Relaxed structures from a DFT study of B6P (R-3m)

They can include metastable forms and reference structures, such as a clean host or a free molecule. Learned potentials proposed many of the starting structures, and made any amorphous part.

A crystal (B6P), relaxed in rev-vdW-DF2:
{"group": "R-3m", "cell": {"a": 5.985, "c": 11.821}, "sites": [["B", "18h", 0.0225, 0.5113, 0.6951], ["B", "18h", 0.1045, 0.2091, 0.8824], ["P", "6c", 0, 0, 0.4047]]}
